Relaxed structures: I4/mmm HfH2(101) on P63/mmc Ru(10-10)

5 cells of HfH2(101) on 4 of Ru(10-10), with [10-1] along [1-210]; the film is strained by −1.1% and −2.2% in the plane and +2.1% along its normal. The learned potential PET-MAD placed the film on the substrate, for up to three pairs of terminations. DFT then relaxed up to 6 Å on each side of the interface, with the rest of the substrate held and the rest of the film rigid, and the same atoms of each slab alone.

The interface (40 H, 20 Hf and 40 Ru atoms), relaxed in r2SCAN+rVV10:
100
Lattice="-5.3983 0 0 -2.6992 -8.5338 0 0 0 34.56" pbc="T T F"
Ru -5.397 -5.338 6.611
Ru -2.698 -5.338 6.611
Ru -5.397 -1.071 6.611
Ru -2.698 -1.071 6.611
Ru -6.746 -7.471 7.273
Ru -4.047 -7.471 7.273
Ru -4.047 -3.204 7.273
Ru -1.348 -3.204 7.273
Ru -6.749 -5.335 8.797
Ru -4.05 -5.335 8.797
Ru -4.05 -1.068 8.797
Ru -1.35 -1.068 8.797
Ru -5.399 -7.469 9.566
Ru -2.699 -7.469 9.566
Ru -5.399 -3.202 9.566
Ru -2.699 -3.202 9.566
Ru -5.399 -5.334 11.151
Ru -2.7 -5.334 11.151
Ru -5.399 -1.067 11.151
Ru -2.7 -1.067 11.151
Ru -6.749 -7.467 11.919
Ru -4.05 -7.468 11.922
Ru -4.048 -3.201 11.914
Ru -1.351 -3.202 11.907
Ru -6.771 -5.338 13.497
Ru -4.037 -5.345 13.498
Ru -4.042 -1.057 13.501
Ru -1.371 -1.067 13.494
Ru -5.393 -3.2 14.195
Ru -2.716 -3.201 14.249
Ru -5.409 -7.469 14.259
Ru -2.717 -7.467 14.261
Ru -5.415 -5.338 15.728
Ru -5.415 -1.066 15.722
Ru -2.706 -5.351 15.821
Ru -2.713 -1.049 15.819
Ru -4.063 -3.207 16.542
Ru -1.313 -3.2 16.503
Ru -6.77 -7.476 16.624
Ru -4.074 -7.461 16.628
H -7.179 -8.218 18.178
H -4.479 -6.722 18.184
H -4.495 -3.201 18.227
H -1.942 -4.939 18.261
H -1.945 -1.464 18.257
Hf -5.444 -4.975 18.407
Hf -5.445 -1.429 18.406
Hf -2.639 -3.201 18.843
Hf -5.383 -8.363 18.916
Hf -2.682 -6.575 18.916
H -3.637 -4.901 19.522
H -6.132 -3.204 19.494
H -3.638 -1.507 19.52
H -3.49 -8.37 19.59
H -6.189 -6.572 19.591
H -5.33 -4.909 20.835
H -5.333 -1.506 20.834
H -5.328 -8.337 20.936
H -2.629 -6.612 20.936
H -2.653 -3.206 20.892
Hf -6.162 -3.209 21.512
Hf -3.451 -8.356 21.587
Hf -6.15 -6.595 21.587
Hf -3.501 -4.905 21.592
Hf -3.504 -1.509 21.592
H -6.973 -8.318 22.321
H -4.272 -6.633 22.322
H -1.592 -4.9 22.307
H -4.302 -3.208 22.307
H -1.594 -1.519 22.306
H -3.305 -8.334 23.637
H -6.004 -6.627 23.637
H -3.305 -4.92 23.637
H -6.004 -3.214 23.637
H -3.305 -1.507 23.637
Hf -6.822 -8.335 24.345
Hf -4.123 -6.628 24.345
Hf -6.822 -4.921 24.345
Hf -4.123 -3.214 24.345
Hf -1.424 -1.507 24.345
H -4.934 -8.335 25.107
H -2.235 -6.628 25.107
H -4.934 -4.921 25.107
H -2.235 -3.215 25.107
H -4.934 -1.508 25.107
H -6.594 -8.337 26.412
H -3.895 -6.63 26.412
H -6.594 -4.923 26.412
H -3.895 -3.217 26.412
H -1.196 -1.51 26.412
Hf -4.69 -8.338 27.14
Hf -7.389 -6.631 27.14
Hf -4.69 -4.924 27.14
Hf -1.991 -3.218 27.14
Hf -4.69 -1.511 27.14
H -2.831 -8.335 27.978
H -5.53 -6.628 27.978
H -2.831 -4.921 27.978
H -5.53 -3.214 27.978
H -2.831 -1.507 27.978

The strained slab of I4/mmm HfH2(101) alone (40 H and 20 Hf atoms), relaxed in r2SCAN+rVV10:
60
Lattice="-5.3983 0 0 -2.6992 -8.5338 0 0 0 23.04" pbc="T T F"
H -7.551 -8.304 6.496
H -4.851 -6.597 6.496
H -2.152 -4.89 6.496
H -4.851 -3.183 6.496
H -2.152 -1.476 6.496
Hf -5.71 -8.303 7.381
Hf -3.011 -6.596 7.381
Hf -5.71 -4.889 7.381
Hf -3.011 -3.183 7.381
Hf -5.71 -1.476 7.381
H -3.81 -8.304 8.058
H -6.509 -6.597 8.058
H -3.81 -4.891 8.058
H -1.111 -3.184 8.059
H -3.81 -1.477 8.059
H -5.489 -8.313 9.368
H -2.79 -6.606 9.367
H -5.489 -4.899 9.367
H -2.79 -3.193 9.367
H -5.489 -1.486 9.367
Hf -3.586 -8.316 10.136
Hf -6.285 -6.609 10.136
Hf -3.586 -4.902 10.136
Hf -6.286 -3.196 10.136
Hf -3.586 -1.489 10.136
H -7.089 -8.314 10.851
H -4.39 -6.608 10.851
H -1.691 -4.901 10.851
H -4.39 -3.194 10.851
H -1.691 -1.487 10.851
H -3.324 -8.328 12.179
H -6.024 -6.622 12.179
H -3.324 -4.915 12.179
H -6.024 -3.208 12.179
H -3.325 -1.501 12.179
Hf -6.841 -8.329 12.888
Hf -4.142 -6.622 12.888
Hf -6.841 -4.915 12.888
Hf -4.142 -3.209 12.888
Hf -1.443 -1.502 12.888
H -4.953 -8.329 13.65
H -2.254 -6.623 13.65
H -4.953 -4.916 13.65
H -2.254 -3.209 13.65
H -4.953 -1.502 13.65
H -6.613 -8.331 14.955
H -3.914 -6.625 14.955
H -6.613 -4.918 14.955
H -3.914 -3.211 14.955
H -1.215 -1.504 14.955
Hf -4.71 -8.332 15.683
Hf -7.409 -6.626 15.683
Hf -4.71 -4.919 15.683
Hf -2.01 -3.212 15.683
Hf -4.709 -1.505 15.683
H -2.851 -8.329 16.521
H -5.55 -6.622 16.521
H -2.851 -4.916 16.521
H -5.55 -3.209 16.521
H -2.851 -1.502 16.521
